Relaxed crystal structures

Al2Te4O11 (P21/c), relaxed in r2SCAN+rVV10:
{"group": "P2_1/c", "cell": {"a": 6.834, "b": 7.48, "c": 9.531, "beta": 100.35}, "sites": [["Al", "4e", 0.1815, 0.0023, 0.6139], ["Te", "4e", 0.1789, 0.6428, 0.4145], ["Te", "4e", 0.3509, 0.1374, 0.3206], ["O", "2a", 0, 0, 0], ["O", "4e", 0.0329, 0.6311, 0.2305], ["O", "4e", 0.0597, 0.6351, 0.9505], ["O", "4e", 0.2884, 0.1215, 0.7827], ["O", "4e", 0.3327, 0.1462, 0.5139], ["O", "4e", 0.3721, 0.6816, 0.1522]]}
